Relaxed structures from a DFT study of an adlayer of CH3C on Si-terminated TiSi(210) (axes b < c < a)

They can include metastable forms and reference structures, such as a clean host or a free molecule. Learned potentials proposed many of the starting structures, and made any amorphous part.

A slab (C8H12Si32Ti32), relaxed in rev-vdW-DF2 with the first 36 atoms held:
84
Lattice="10.9641 0 0 -4.5495 8.8918 0 0 0 25" pbc="T T F"
Si -0.157 1.901 6
Si 4.657 3.206 6
Si -2.432 6.347 6
Si 2.382 7.652 6
Ti 2.087 3.151 6.142
Ti 6.984 4.295 6.142
Ti -0.188 7.597 6.142
Ti 4.709 8.741 6.142
Ti 1.447 0.019 6.636
Ti 6.344 1.162 6.636
Ti -0.828 4.465 6.636
Ti 4.069 5.608 6.636
Si 3.774 1.107 6.778
Si 8.588 2.413 6.778
Si 1.499 5.553 6.778
Si 6.313 6.859 6.778
Si 8.401 0.67 8.426
Si 2.251 1.975 8.426
Si 6.126 5.116 8.426
Si -0.024 6.421 8.426
Ti -0.319 1.92 8.568
Ti 4.578 3.064 8.568
Ti -2.594 6.366 8.568
Ti 2.303 7.51 8.568
Ti 7.73 3.234 9.062
Ti 1.663 4.377 9.062
Ti 5.455 7.68 9.062
Ti -0.612 8.823 9.062
Si 6.182 1.181 9.204
Si -0.907 4.322 9.204
Si 3.907 5.627 9.204
Si -3.182 8.768 9.204
Si -0.155 0.744 10.852
Si 3.72 3.885 10.852
Si -2.43 5.19 10.852
Si 1.445 8.331 10.852
Ti 8.243 0.683 11.017
Ti 2.171 1.837 11.018
Ti 5.968 5.129 11.017
Ti -0.104 6.282 11.018
Ti 5.318 2.01 11.501
Ti -0.737 3.136 11.497
Ti 3.043 6.456 11.501
Ti -3.012 7.582 11.497
Si 7.642 3.106 11.618
Si 1.509 4.378 11.621
Si 5.367 7.552 11.618
Si -0.766 8.824 11.621
Ti -0.296 0.685 13.418
Si 1.277 2.737 13.361
Ti 3.593 3.806 13.421
Si 6.175 3.878 13.357
Ti -2.571 5.131 13.418
Si -0.997 7.183 13.361
Ti 1.318 8.252 13.421
Si 3.9 8.324 13.357
Ti 2.97 0.866 13.868
Ti 7.922 1.897 13.862
Ti 0.695 5.311 13.868
Ti 5.647 6.343 13.862
Si 5.387 1.792 14.228
Si -0.878 3.32 14.228
Si 3.112 6.238 14.228
Si -3.153 7.766 14.228
C 9.685 1.631 14.965
C 3.781 2.456 14.966
C 7.41 6.077 14.966
C 1.506 6.902 14.966
H 2.562 0.833 15.877
H 7.652 1.582 15.87
H 0.288 5.277 15.877
H 5.377 6.029 15.87
C 8.777 1.433 16.129
C 3.095 1.835 16.133
C 6.502 5.88 16.13
C 0.82 6.28 16.133
H 8.804 0.406 16.527
H 2.275 2.455 16.53
H 6.528 4.853 16.527
H 0 6.899 16.53
H 3.772 1.536 16.948
H 8.924 2.159 16.945
H 1.498 5.981 16.948
H 6.649 6.606 16.945

A slab (C8H12Si32Ti32), relaxed in rev-vdW-DF2 with the first 36 atoms held:
84
Lattice="10.9641 0 0 -4.5495 8.8918 0 0 0 25" pbc="T T F"
Si -0.157 1.901 6
Si 4.657 3.206 6
Si -2.432 6.347 6
Si 2.382 7.652 6
Ti 2.087 3.151 6.142
Ti 6.984 4.295 6.142
Ti -0.188 7.597 6.142
Ti 4.709 8.741 6.142
Ti 1.447 0.019 6.636
Ti 6.344 1.162 6.636
Ti -0.828 4.465 6.636
Ti 4.069 5.608 6.636
Si 3.774 1.107 6.778
Si 8.588 2.413 6.778
Si 1.499 5.553 6.778
Si 6.313 6.859 6.778
Si 8.401 0.67 8.426
Si 2.251 1.975 8.426
Si 6.126 5.116 8.426
Si -0.024 6.421 8.426
Ti -0.319 1.92 8.568
Ti 4.578 3.064 8.568
Ti -2.594 6.366 8.568
Ti 2.303 7.51 8.568
Ti 7.73 3.234 9.062
Ti 1.663 4.377 9.062
Ti 5.455 7.68 9.062
Ti -0.612 8.823 9.062
Si 6.182 1.181 9.204
Si -0.907 4.322 9.204
Si 3.907 5.627 9.204
Si -3.182 8.768 9.204
Si -0.155 0.744 10.852
Si 3.72 3.885 10.852
Si -2.43 5.19 10.852
Si 1.445 8.331 10.852
Ti 8.247 0.689 11.016
Ti 2.174 1.833 11.017
Ti 5.966 5.135 11.021
Ti -0.108 6.286 11.017
Ti 5.32 2.009 11.5
Ti -0.746 3.123 11.485
Ti 3.037 6.457 11.527
Ti -3.013 7.582 11.501
Si 7.638 3.111 11.615
Si 1.502 4.374 11.609
Si 5.365 7.558 11.626
Si -0.764 8.819 11.623
Ti -0.289 0.697 13.416
Si 1.279 2.748 13.353
Ti 3.598 3.817 13.416
Si 6.181 3.889 13.359
Ti -2.559 5.137 13.42
Si -0.988 7.191 13.388
Ti 1.332 8.258 13.399
Si 3.895 8.339 13.369
Ti 0.722 5.347 13.841
Ti 2.969 0.874 13.86
Ti 7.928 1.912 13.858
Ti 5.642 6.344 13.874
Si 5.388 1.801 14.206
Si -0.874 3.343 14.239
Si -3.157 7.775 14.227
Si 3.107 6.261 14.265
C 9.698 1.625 14.957
C 3.788 2.459 14.954
C 7.408 6.092 14.961
C 1.471 6.737 15.053
H 2.549 0.857 15.872
H 7.677 1.674 15.885
H 5.386 5.996 15.88
C 8.796 1.474 16.133
C 3.097 1.851 16.125
C 6.516 5.87 16.132
C 1.239 7.397 16.39
H 1.585 8.448 16.436
H 8.789 0.45 16.54
H 2.289 2.485 16.523
H 6.567 4.843 16.525
H 0.164 7.392 16.646
H 3.773 1.544 16.939
H 8.984 2.199 16.94
H 6.655 6.596 16.949
H 1.773 6.856 17.192

A slab (C8H12Si32Ti32), relaxed in rev-vdW-DF2 with the first 36 atoms held:
84
Lattice="10.9641 0 0 -4.5495 8.8918 0 0 0 25" pbc="T T F"
Si -0.157 1.901 6
Si 4.657 3.206 6
Si -2.432 6.347 6
Si 2.382 7.652 6
Ti 2.087 3.151 6.142
Ti 6.984 4.295 6.142
Ti -0.188 7.597 6.142
Ti 4.709 8.741 6.142
Ti 1.447 0.019 6.636
Ti 6.344 1.162 6.636
Ti -0.828 4.465 6.636
Ti 4.069 5.608 6.636
Si 3.774 1.107 6.778
Si 8.588 2.413 6.778
Si 1.499 5.553 6.778
Si 6.313 6.859 6.778
Si 8.401 0.67 8.426
Si 2.251 1.975 8.426
Si 6.126 5.116 8.426
Si -0.024 6.421 8.426
Ti -0.319 1.92 8.568
Ti 4.578 3.064 8.568
Ti -2.594 6.366 8.568
Ti 2.303 7.51 8.568
Ti 7.73 3.234 9.062
Ti 1.663 4.377 9.062
Ti 5.455 7.68 9.062
Ti -0.612 8.823 9.062
Si 6.182 1.181 9.204
Si -0.907 4.322 9.204
Si 3.907 5.627 9.204
Si -3.182 8.768 9.204
Si -0.155 0.744 10.852
Si 3.72 3.885 10.852
Si -2.43 5.19 10.852
Si 1.445 8.331 10.852
Ti 8.242 0.685 11.017
Ti 2.181 1.828 11.02
Ti 5.965 5.13 11.012
Ti -0.09 6.271 11.012
Ti 5.298 2.007 11.491
Ti -0.74 3.139 11.508
Ti 3.027 6.455 11.493
Ti -3.021 7.579 11.524
Si 7.622 3.111 11.598
Si 1.514 4.363 11.627
Si 5.353 7.557 11.613
Si -0.763 8.807 11.619
Si 1.29 2.717 13.375
Ti 3.609 3.809 13.422
Si 6.185 3.881 13.377
Ti -2.556 5.126 13.379
Si -0.964 7.148 13.356
Ti 1.338 8.26 13.42
Si 3.913 8.328 13.38
Ti -0.267 0.673 13.458
Ti 7.948 1.907 13.81
Ti 5.698 6.342 13.835
Ti 2.992 0.847 13.864
Ti 0.713 5.296 13.882
Si 5.4 1.774 14.235
Si -0.87 3.313 14.221
Si 3.137 6.221 14.238
Si -3.098 7.71 14.218
C 9.5 1.712 15.016
C 3.775 2.451 14.952
C 7.268 6.151 15.049
C 1.52 6.902 14.954
H 0.129 0.347 15.616
H 2.652 0.78 15.894
H 0.349 5.268 15.903
C 10.232 0.953 16.059
C 3.129 1.816 16.132
C 0.858 6.288 16.137
H -2.211 5.321 16.446
C 7.68 5.585 16.386
H 2.288 2.406 16.532
H 0.032 6.899 16.534
H 9.602 0.206 16.569
H 7.106 4.672 16.62
H -0.229 1.596 16.802
H 3.828 1.562 16.944
H 1.552 6.018 16.949
H 7.489 6.313 17.195

A slab (C8H12Si32Ti32), relaxed in rev-vdW-DF2 with the first 36 atoms held:
84
Lattice="10.9641 0 0 -4.5495 8.8918 0 0 0 25" pbc="T T F"
Si -0.157 1.901 6
Si 4.657 3.206 6
Si -2.432 6.347 6
Si 2.382 7.652 6
Ti 2.087 3.151 6.142
Ti 6.984 4.295 6.142
Ti -0.188 7.597 6.142
Ti 4.709 8.741 6.142
Ti 1.447 0.019 6.636
Ti 6.344 1.162 6.636
Ti -0.828 4.465 6.636
Ti 4.069 5.608 6.636
Si 3.774 1.107 6.778
Si 8.588 2.413 6.778
Si 1.499 5.553 6.778
Si 6.313 6.859 6.778
Si 8.401 0.67 8.426
Si 2.251 1.975 8.426
Si 6.126 5.116 8.426
Si -0.024 6.421 8.426
Ti -0.319 1.92 8.568
Ti 4.578 3.064 8.568
Ti -2.594 6.366 8.568
Ti 2.303 7.51 8.568
Ti 7.73 3.234 9.062
Ti 1.663 4.377 9.062
Ti 5.455 7.68 9.062
Ti -0.612 8.823 9.062
Si 6.182 1.181 9.204
Si -0.907 4.322 9.204
Si 3.907 5.627 9.204
Si -3.182 8.768 9.204
Si -0.155 0.744 10.852
Si 3.72 3.885 10.852
Si -2.43 5.19 10.852
Si 1.445 8.331 10.852
Ti 8.245 0.693 11.016
Ti 2.178 1.828 11.019
Ti 5.966 5.13 11.019
Ti -0.101 6.283 11.015
Ti 5.319 2.007 11.502
Ti -0.746 3.128 11.484
Ti 3.022 6.458 11.513
Ti -3.016 7.576 11.525
Si 7.634 3.117 11.618
Si 1.505 4.367 11.606
Si 5.354 7.556 11.615
Si -0.761 8.812 11.629
Ti -0.279 0.695 13.412
Si 1.292 2.746 13.355
Ti 3.611 3.822 13.42
Si 6.193 3.896 13.39
Ti -2.55 5.148 13.395
Si -0.981 7.178 13.404
Ti 1.346 8.256 13.394
Si 3.905 8.328 13.371
Ti 0.74 5.347 13.835
Ti 5.695 6.35 13.845
Ti 2.969 0.867 13.87
Ti 7.934 1.906 13.851
Si 5.394 1.794 14.201
Si -0.866 3.343 14.214
Si 3.131 6.243 14.287
Si -3.143 7.758 14.26
C 9.703 1.633 14.945
C 3.799 2.445 14.95
C 1.471 6.74 15.047
C 7.252 6.159 15.066
H 2.536 0.872 15.88
H 7.687 1.653 15.88
C 8.809 1.472 16.125
C 3.103 1.857 16.127
C 7.688 5.617 16.405
C 1.262 7.418 16.38
H 1.629 8.463 16.413
H 8.822 0.45 16.537
H 2.306 2.506 16.524
H -2.186 5.438 16.478
H 7.175 4.664 16.624
H 0.189 7.437 16.642
H 3.777 1.545 16.94
H 8.989 2.204 16.929
H 7.426 6.323 17.214
H 1.792 6.874 17.182

A slab (C10H15Si32Ti32), relaxed in rev-vdW-DF2 with the first 36 atoms held:
89
Lattice="10.9641 0 0 -4.5495 8.8918 0 0 0 25" pbc="T T F"
Si -0.157 1.901 6
Si 4.657 3.206 6
Si -2.432 6.347 6
Si 2.382 7.652 6
Ti 2.087 3.151 6.142
Ti 6.984 4.295 6.142
Ti -0.188 7.597 6.142
Ti 4.709 8.741 6.142
Ti 1.447 0.019 6.636
Ti 6.344 1.162 6.636
Ti -0.828 4.465 6.636
Ti 4.069 5.608 6.636
Si 3.774 1.107 6.778
Si 8.588 2.413 6.778
Si 1.499 5.553 6.778
Si 6.313 6.859 6.778
Si 8.401 0.67 8.426
Si 2.251 1.975 8.426
Si 6.126 5.116 8.426
Si -0.024 6.421 8.426
Ti -0.319 1.92 8.568
Ti 4.578 3.064 8.568
Ti -2.594 6.366 8.568
Ti 2.303 7.51 8.568
Ti 7.73 3.234 9.062
Ti 1.663 4.377 9.062
Ti 5.455 7.68 9.062
Ti -0.612 8.823 9.062
Si 6.182 1.181 9.204
Si -0.907 4.322 9.204
Si 3.907 5.627 9.204
Si -3.182 8.768 9.204
Si -0.155 0.744 10.852
Si 3.72 3.885 10.852
Si -2.43 5.19 10.852
Si 1.445 8.331 10.852
Ti 8.243 0.68 11.007
Ti 2.167 1.839 11.017
Ti 5.959 5.117 11.018
Ti -0.105 6.29 11.019
Ti 5.33 2.008 11.496
Ti -0.736 3.137 11.495
Ti 3.037 6.449 11.523
Ti -3.01 7.589 11.517
Si 7.656 3.095 11.602
Si 1.501 4.381 11.611
Si 5.376 7.54 11.62
Si -0.764 8.837 11.613
Si 6.222 3.861 13.318
Si 3.904 8.369 13.32
Ti -0.28 0.699 13.407
Si 1.288 2.747 13.358
Ti -2.54 5.143 13.4
Si -1.006 7.206 13.355
Ti 1.303 8.31 13.406
Ti 3.607 3.89 13.482
Ti 0.64 5.32 13.845
Ti 2.956 0.869 13.863
Ti 7.92 1.904 13.867
Ti 5.633 6.318 13.906
Si 5.39 1.816 14.234
Si -0.872 3.306 14.21
Si 3 6.32 14.167
Si -3.149 7.767 14.257
C 1.408 6.936 14.936
C 9.689 1.63 14.961
C 3.794 2.408 14.955
C 7.332 6.13 15.013
C 4.266 5.282 15.058
H 2.474 0.887 15.869
H 7.662 1.553 15.874
H 0.274 5.27 15.871
C 8.79 1.419 16.128
C 3.082 1.843 16.131
C 0.766 6.295 16.115
C 7.678 5.597 16.385
H 8.833 0.393 16.525
H 2.306 2.515 16.533
H 7.334 4.552 16.498
C 4.316 5.047 16.547
H -0.069 6.89 16.519
H -2.202 5.608 16.601
H 5.033 4.238 16.767
H 3.74 1.496 16.944
H 8.934 2.145 16.945
H 1.463 6.033 16.927
H 3.347 4.723 16.967
H 4.642 5.939 17.111
H 7.184 6.181 17.183

A slab (C10H15Si32Ti32), relaxed in rev-vdW-DF2 with the first 36 atoms held:
89
Lattice="10.9641 0 0 -4.5495 8.8918 0 0 0 25" pbc="T T F"
Si -0.157 1.901 6
Si 4.657 3.206 6
Si -2.432 6.347 6
Si 2.382 7.652 6
Ti 2.087 3.151 6.142
Ti 6.984 4.295 6.142
Ti -0.188 7.597 6.142
Ti 4.709 8.741 6.142
Ti 1.447 0.019 6.636
Ti 6.344 1.162 6.636
Ti -0.828 4.465 6.636
Ti 4.069 5.608 6.636
Si 3.774 1.107 6.778
Si 8.588 2.413 6.778
Si 1.499 5.553 6.778
Si 6.313 6.859 6.778
Si 8.401 0.67 8.426
Si 2.251 1.975 8.426
Si 6.126 5.116 8.426
Si -0.024 6.421 8.426
Ti -0.319 1.92 8.568
Ti 4.578 3.064 8.568
Ti -2.594 6.366 8.568
Ti 2.303 7.51 8.568
Ti 7.73 3.234 9.062
Ti 1.663 4.377 9.062
Ti 5.455 7.68 9.062
Ti -0.612 8.823 9.062
Si 6.182 1.181 9.204
Si -0.907 4.322 9.204
Si 3.907 5.627 9.204
Si -3.182 8.768 9.204
Si -0.155 0.744 10.852
Si 3.72 3.885 10.852
Si -2.43 5.19 10.852
Si 1.445 8.331 10.852
Ti 8.232 0.679 11.023
Ti 2.166 1.847 11.018
Ti 5.967 5.128 11.015
Ti -0.102 6.278 11.011
Ti 5.299 2.007 11.542
Ti -0.738 3.141 11.521
Ti 3.06 6.453 11.497
Ti -3.017 7.572 11.482
Si 7.642 3.1 11.629
Si 1.512 4.383 11.614
Si 5.379 7.548 11.602
Si -0.779 8.819 11.593
Si -0.982 7.194 13.345
Si 3.957 8.322 13.322
Ti -0.251 0.708 13.404
Si 1.29 2.766 13.39
Ti 3.593 3.879 13.379
Si 6.175 3.925 13.351
Ti -2.551 5.155 13.407
Ti 1.335 8.362 13.498
Ti 2.96 0.903 13.8
Ti 7.936 1.885 13.921
Ti 0.689 5.323 13.854
Ti 5.652 6.363 13.864
Si 5.263 1.905 14.222
Si 3.123 6.275 14.215
Si -3.134 7.778 14.216
Si -0.865 3.338 14.255
C 1.529 6.854 14.946
C 6.543 0.815 15.041
C 9.613 1.71 15.031
C 3.625 2.342 15.016
C 7.429 6.074 14.953
H 0.193 5.353 15.863
H 5.413 6.099 15.892
C 6.536 5.918 16.134
C 0.813 6.299 16.124
C 10.028 1.183 16.385
C 3.409 2.974 16.372
H 9.654 0.155 16.539
C 6.63 0.609 16.534
H 0.161 1.161 16.529
H 3.793 4.009 16.452
H 6.546 4.896 16.546
H 0.05 6.984 16.528
H 2.33 3.006 16.61
H 2.742 8.644 16.75
H 1.469 5.944 16.935
H 6.721 6.649 16.937
H 5.646 0.37 16.978
H 7.034 1.485 17.072
H 9.606 1.801 17.199
H 3.903 2.389 17.167

A slab (C10H15Si32Ti32), relaxed in rev-vdW-DF2 with the first 36 atoms held:
89
Lattice="10.9641 0 0 -4.5495 8.8918 0 0 0 25" pbc="T T F"
Si -0.157 1.901 6
Si 4.657 3.206 6
Si -2.432 6.347 6
Si 2.382 7.652 6
Ti 2.087 3.151 6.142
Ti 6.984 4.295 6.142
Ti -0.188 7.597 6.142
Ti 4.709 8.741 6.142
Ti 1.447 0.019 6.636
Ti 6.344 1.162 6.636
Ti -0.828 4.465 6.636
Ti 4.069 5.608 6.636
Si 3.774 1.107 6.778
Si 8.588 2.413 6.778
Si 1.499 5.553 6.778
Si 6.313 6.859 6.778
Si 8.401 0.67 8.426
Si 2.251 1.975 8.426
Si 6.126 5.116 8.426
Si -0.024 6.421 8.426
Ti -0.319 1.92 8.568
Ti 4.578 3.064 8.568
Ti -2.594 6.366 8.568
Ti 2.303 7.51 8.568
Ti 7.73 3.234 9.062
Ti 1.663 4.377 9.062
Ti 5.455 7.68 9.062
Ti -0.612 8.823 9.062
Si 6.182 1.181 9.204
Si -0.907 4.322 9.204
Si 3.907 5.627 9.204
Si -3.182 8.768 9.204
Si -0.155 0.744 10.852
Si 3.72 3.885 10.852
Si -2.43 5.19 10.852
Si 1.445 8.331 10.852
Ti 8.243 0.677 11.006
Ti 2.173 1.836 11.015
Ti 5.955 5.122 11.014
Ti -0.099 6.28 11.013
Ti 5.312 2.004 11.483
Ti -0.738 3.137 11.508
Ti 3.037 6.446 11.526
Ti -3.013 7.591 11.517
Si 7.638 3.095 11.578
Si 1.504 4.371 11.62
Si 5.37 7.546 11.623
Si -0.763 8.826 11.605
Si 6.216 3.854 13.307
Si -0.98 7.182 13.335
Si 3.907 8.373 13.34
Si 1.285 2.723 13.371
Ti -2.542 5.127 13.389
Ti 1.309 8.313 13.411
Ti -0.271 0.686 13.454
Ti 3.606 3.88 13.481
Ti 7.942 1.914 13.81
Ti 2.982 0.854 13.85
Ti 0.644 5.306 13.864
Ti 5.638 6.315 13.9
Si -0.873 3.303 14.228
Si 3.009 6.312 14.17
Si -3.11 7.729 14.208
Si 5.408 1.8 14.253
C 3.784 2.409 14.943
C 1.425 6.921 14.937
C 9.484 1.717 15.029
C 4.277 5.265 15.049
C 7.343 6.135 15.008
H 0.077 0.307 15.627
H 2.586 0.803 15.879
H 0.25 5.293 15.882
C 10.203 0.941 16.071
C 3.119 1.806 16.129
C 0.771 6.306 16.121
C 7.703 5.599 16.375
H 2.308 2.431 16.537
H 7.451 4.526 16.46
C 4.341 5.026 16.537
H -0.048 6.922 16.523
H 9.552 0.217 16.588
H -2.187 5.701 16.615
H 5.068 4.224 16.748
H -0.238 1.572 16.811
H 3.807 1.51 16.937
H 1.464 6.03 16.932
H 3.377 4.693 16.962
H 4.663 5.92 17.1
H 7.143 6.121 17.173

A slab (C10H15Si32Ti32), relaxed in rev-vdW-DF2 with the first 36 atoms held:
89
Lattice="10.9641 0 0 -4.5495 8.8918 0 0 0 25" pbc="T T F"
Si -0.157 1.901 6
Si 4.657 3.206 6
Si -2.432 6.347 6
Si 2.382 7.652 6
Ti 2.087 3.151 6.142
Ti 6.984 4.295 6.142
Ti -0.188 7.597 6.142
Ti 4.709 8.741 6.142
Ti 1.447 0.019 6.636
Ti 6.344 1.162 6.636
Ti -0.828 4.465 6.636
Ti 4.069 5.608 6.636
Si 3.774 1.107 6.778
Si 8.588 2.413 6.778
Si 1.499 5.553 6.778
Si 6.313 6.859 6.778
Si 8.401 0.67 8.426
Si 2.251 1.975 8.426
Si 6.126 5.116 8.426
Si -0.024 6.421 8.426
Ti -0.319 1.92 8.568
Ti 4.578 3.064 8.568
Ti -2.594 6.366 8.568
Ti 2.303 7.51 8.568
Ti 7.73 3.234 9.062
Ti 1.663 4.377 9.062
Ti 5.455 7.68 9.062
Ti -0.612 8.823 9.062
Si 6.182 1.181 9.204
Si -0.907 4.322 9.204
Si 3.907 5.627 9.204
Si -3.182 8.768 9.204
Si -0.155 0.744 10.852
Si 3.72 3.885 10.852
Si -2.43 5.19 10.852
Si 1.445 8.331 10.852
Ti 8.23 0.684 11.02
Ti 2.169 1.844 11.019
Ti 5.967 5.123 11.011
Ti -0.096 6.277 11.011
Ti 5.299 2.006 11.545
Ti -0.738 3.143 11.515
Ti 3.046 6.451 11.486
Ti -3.022 7.566 11.508
Si 7.638 3.105 11.632
Si 1.514 4.376 11.612
Si 5.367 7.547 11.587
Si -0.777 8.812 11.599
Si 3.959 8.321 13.314
Ti -0.246 0.708 13.402
Si 1.303 2.762 13.393
Ti 3.599 3.883 13.384
Si 6.183 3.929 13.378
Ti -2.547 5.167 13.391
Si -0.984 7.183 13.361
Ti 1.34 8.362 13.497
Ti 2.963 0.9 13.803
Ti 0.705 5.323 13.849
Ti 5.701 6.372 13.827
Ti 7.937 1.888 13.92
Si 5.268 1.901 14.227
Si -0.853 3.337 14.222
Si 3.151 6.265 14.23
Si -3.126 7.774 14.264
C 1.537 6.863 14.934
C 6.551 0.804 15.034
C 9.617 1.725 15.025
C 3.631 2.333 15.023
C 7.251 6.156 15.047
H 0.281 5.311 15.877
C 0.859 6.287 16.126
C 10.059 1.215 16.378
C 3.43 2.974 16.376
H -2.215 5.199 16.351
C 7.71 5.581 16.365
H 9.75 0.164 16.523
C 6.67 0.601 16.525
H 0.189 1.259 16.526
H 3.874 3.984 16.463
H 0.076 6.943 16.539
H 2.352 3.067 16.599
H 7.058 4.745 16.674
H 2.798 8.646 16.73
H 1.541 5.962 16.928
H 5.698 0.352 16.987
H 7.073 1.483 17.055
H 9.594 1.799 17.194
H 3.877 2.358 17.177
H 7.671 6.348 17.16

A slab (C12H18Si32Ti32), relaxed in rev-vdW-DF2 with the first 36 atoms held:
94
Lattice="10.9641 0 0 -4.5495 8.8918 0 0 0 25" pbc="T T F"
Si -0.157 1.901 6
Si 4.657 3.206 6
Si -2.432 6.347 6
Si 2.382 7.652 6
Ti 2.087 3.151 6.142
Ti 6.984 4.295 6.142
Ti -0.188 7.597 6.142
Ti 4.709 8.741 6.142
Ti 1.447 0.019 6.636
Ti 6.344 1.162 6.636
Ti -0.828 4.465 6.636
Ti 4.069 5.608 6.636
Si 3.774 1.107 6.778
Si 8.588 2.413 6.778
Si 1.499 5.553 6.778
Si 6.313 6.859 6.778
Si 8.401 0.67 8.426
Si 2.251 1.975 8.426
Si 6.126 5.116 8.426
Si -0.024 6.421 8.426
Ti -0.319 1.92 8.568
Ti 4.578 3.064 8.568
Ti -2.594 6.366 8.568
Ti 2.303 7.51 8.568
Ti 7.73 3.234 9.062
Ti 1.663 4.377 9.062
Ti 5.455 7.68 9.062
Ti -0.612 8.823 9.062
Si 6.182 1.181 9.204
Si -0.907 4.322 9.204
Si 3.907 5.627 9.204
Si -3.182 8.768 9.204
Si -0.155 0.744 10.852
Si 3.72 3.885 10.852
Si -2.43 5.19 10.852
Si 1.445 8.331 10.852
Ti 8.234 0.67 11.006
Ti 2.163 1.843 11.012
Ti 5.959 5.115 11.006
Ti -0.112 6.289 11.012
Ti 5.322 1.998 11.518
Ti -0.733 3.142 11.51
Ti 3.047 6.444 11.518
Ti -3.008 7.588 11.51
Si 7.66 3.085 11.604
Si 1.5 4.392 11.602
Si 5.386 7.531 11.604
Si -0.774 8.838 11.602
Si 1.275 2.763 13.345
Si 6.22 3.899 13.284
Si -1 7.208 13.344
Si 3.946 8.345 13.284
Ti -0.266 0.713 13.4
Ti -2.541 5.159 13.4
Ti 3.582 3.951 13.474
Ti 1.307 8.397 13.474
Ti 2.911 0.879 13.841
Ti 0.636 5.325 13.842
Ti 7.91 1.884 13.905
Ti 5.635 6.33 13.905
Si 5.284 1.897 14.178
Si -0.865 3.314 14.238
Si 3.009 6.342 14.178
Si -3.14 7.76 14.238
C 3.703 2.446 14.925
C 1.429 6.891 14.925
C 6.535 0.823 15.047
C 9.596 1.702 15.022
C 4.262 5.271 15.047
C 7.322 6.147 15.022
H 2.464 0.883 15.867
H 0.189 5.329 15.867
C 3.032 1.865 16.116
C 0.757 6.311 16.116
C 9.968 1.164 16.386
C 7.693 5.61 16.386
H 9.7 0.094 16.474
C 6.622 0.589 16.534
H 2.238 2.513 16.522
H 7.416 4.543 16.477
C 4.347 5.035 16.534
H -0.037 6.96 16.522
H 0.08 1.25 16.616
H -2.194 5.687 16.613
H 5.055 4.213 16.739
H 2.783 8.661 16.738
H 3.712 1.556 16.927
H 1.436 6.002 16.927
H 5.657 0.281 16.976
H 3.381 4.73 16.976
H 6.975 1.476 17.091
H 4.702 5.921 17.092
H 9.421 1.692 17.189
H 7.153 6.145 17.189

A slab (C12H18Si32Ti32), relaxed in rev-vdW-DF2 with the first 36 atoms held:
94
Lattice="10.9641 0 0 -4.5495 8.8918 0 0 0 25" pbc="T T F"
Si -0.157 1.901 6
Si 4.657 3.206 6
Si -2.432 6.347 6
Si 2.382 7.652 6
Ti 2.087 3.151 6.142
Ti 6.984 4.295 6.142
Ti -0.188 7.597 6.142
Ti 4.709 8.741 6.142
Ti 1.447 0.019 6.636
Ti 6.344 1.162 6.636
Ti -0.828 4.465 6.636
Ti 4.069 5.608 6.636
Si 3.774 1.107 6.778
Si 8.588 2.413 6.778
Si 1.499 5.553 6.778
Si 6.313 6.859 6.778
Si 8.401 0.67 8.426
Si 2.251 1.975 8.426
Si 6.126 5.116 8.426
Si -0.024 6.421 8.426
Ti -0.319 1.92 8.568
Ti 4.578 3.064 8.568
Ti -2.594 6.366 8.568
Ti 2.303 7.51 8.568
Ti 7.73 3.234 9.062
Ti 1.663 4.377 9.062
Ti 5.455 7.68 9.062
Ti -0.612 8.823 9.062
Si 6.182 1.181 9.204
Si -0.907 4.322 9.204
Si 3.907 5.627 9.204
Si -3.182 8.768 9.204
Si -0.155 0.744 10.852
Si 3.72 3.885 10.852
Si -2.43 5.19 10.852
Si 1.445 8.331 10.852
Ti 8.232 0.673 11.005
Ti 2.17 1.831 11.004
Ti 5.957 5.12 11.005
Ti -0.105 6.277 11.003
Ti 5.317 1.99 11.523
Ti -0.737 3.149 11.498
Ti 3.042 6.436 11.522
Ti -3.011 7.595 11.497
Si 7.651 3.089 11.591
Si 1.501 4.378 11.599
Si 5.376 7.535 11.59
Si -0.774 8.824 11.599
Si 1.286 2.723 13.325
Si 6.201 3.891 13.271
Si -0.988 7.169 13.325
Si 3.927 8.337 13.272
Ti -0.28 0.675 13.468
Ti 3.575 3.945 13.478
Ti -2.554 5.12 13.468
Ti 1.3 8.39 13.476
Ti 2.935 0.856 13.837
Ti 0.66 5.301 13.837
Ti 7.888 1.885 13.858
Ti 5.613 6.331 13.858
Si 5.286 1.888 14.187
Si -0.847 3.288 14.191
Si 3.01 6.335 14.185
Si -3.122 7.735 14.19
C 3.697 2.43 14.927
C 1.422 6.878 14.926
C 6.539 0.81 15.04
C 9.538 1.74 15.007
C 4.261 5.254 15.04
C 7.262 6.188 15.006
H -0.014 0.163 15.54
H -2.288 4.611 15.539
H 2.504 0.826 15.862
H 0.234 5.269 15.861
C 10.218 0.905 16.021
C 7.944 5.352 16.02
C 3.034 1.83 16.112
C 0.76 6.276 16.111
C 6.677 0.566 16.521
H 2.218 2.454 16.514
C 4.4 5.013 16.521
H -0.058 6.897 16.513
H 9.531 0.246 16.577
H 7.257 4.692 16.576
H -0.112 1.47 16.725
H 5.055 4.14 16.694
H -2.387 5.918 16.724
H 2.786 8.587 16.692
H 3.717 1.542 16.928
H 1.444 5.989 16.928
H 5.714 0.315 17.003
H 3.436 4.768 17.005
H 7.11 1.425 17.064
H 4.837 5.872 17.059
